Relaxed point defects in Sc3InN (Pm-3m)

Each is one defect in a periodic cell, named by the atoms that it adds and removes. Nearby atoms may have rearranged, and its site needn't be the most stable one. Unless it was free, the lattice is the bulk crystal's, which may come from another functional.

One interstitial Ni atom (In16N16NiSc48), relaxed in r2SCAN with the lattice free:
81
Lattice="-8.9359 -8.9418 0 0 8.9418 8.9359 17.8718 17.8836 -17.8718" pbc="T T T"
Sc 13.408 15.629 -15.627
Sc 15.615 17.866 -15.603
Sc 8.945 11.086 -15.526
Sc 11.186 15.629 -13.405
In 13.413 17.874 -13.401
N 2.241 2.242 -11.165
Sc 4.481 6.687 -11.174
N 6.702 6.72 -11.175
Sc 6.698 8.95 -11.18
N 6.713 11.184 -11.165
Sc 8.945 11.177 -11.17
Sc 11.169 13.416 -11.157
N 11.181 15.643 -11.169
Sc 11.21 17.866 -11.198
Sc 15.656 22.358 -11.157
Sc 6.663 6.78 -8.933
In 4.492 8.932 -8.933
In 8.945 8.975 -8.933
Sc 6.707 11.177 -8.933
In 8.945 13.422 -8.933
Sc 11.192 15.663 -8.933
In 8.945 17.841 -8.933
Sc 11.287 20.028 -8.933
Sc 0.009 2.235 -6.695
N 2.241 2.242 -6.701
Sc 2.233 4.474 -6.708
N 2.245 6.701 -6.696
Sc 4.481 6.687 -6.691
N 6.702 6.72 -6.69
Sc 6.698 8.95 -6.686
Sc 4.487 11.192 -6.686
N 6.713 11.184 -6.701
Sc 6.72 13.416 -6.708
N 6.708 15.643 -6.696
Sc 8.945 15.663 -6.686
Sc 11.21 17.866 -6.667
N 11.211 20.094 -6.666
In 0.009 4.477 -4.459
Sc 2.25 6.687 -4.46
In 4.477 8.932 -4.465
Sc 6.697 11.192 -4.475
In 4.477 13.415 -4.465
Sc 6.703 15.629 -4.46
Sc 11.192 20.134 -4.455
In 8.945 17.874 -4.449
Sc -2.257 -0.018 -2.263
Sc 0.009 2.144 -2.339
N 6.678 11.152 -2.263
Sc 8.945 15.722 -2.278
Sc -4.464 -2.255 -2.238
Sc 2.19 4.462 -2.178
N 2.251 6.72 -2.239
Sc 2.256 8.95 -2.244
Sc 4.467 11.192 -2.244
Sc 6.763 13.404 -2.178
In -4.465 -4.465 0.003
Sc -2.238 -2.221 0.003
Sc -2.334 2.144 0.003
Ni 0.009 2.622 0.003
In 0.009 4.944 0.003
Sc 2.29 6.78 0.003
In 4.461 8.932 0.003
Sc 2.246 11.177 0.003
In 4.482 13.419 0.003
Sc -6.746 -4.48 2.185
N -6.685 -2.222 2.246
Sc -2.173 4.462 2.185
N -2.258 2.211 2.27
Sc 0.009 6.78 2.284
Sc 2.256 8.95 2.25
Sc 4.467 11.192 2.25
In -8.927 -4.465 4.466
Sc -2.238 2.25 4.481
In -4.459 4.473 4.471
Sc -2.233 6.687 4.467
In 0.009 8.932 4.456
Sc 2.256 11.192 4.461
N -6.66 2.211 6.672
Sc -4.449 2.25 6.692
N -2.228 6.701 6.703
Sc 0.009 6.721 6.692
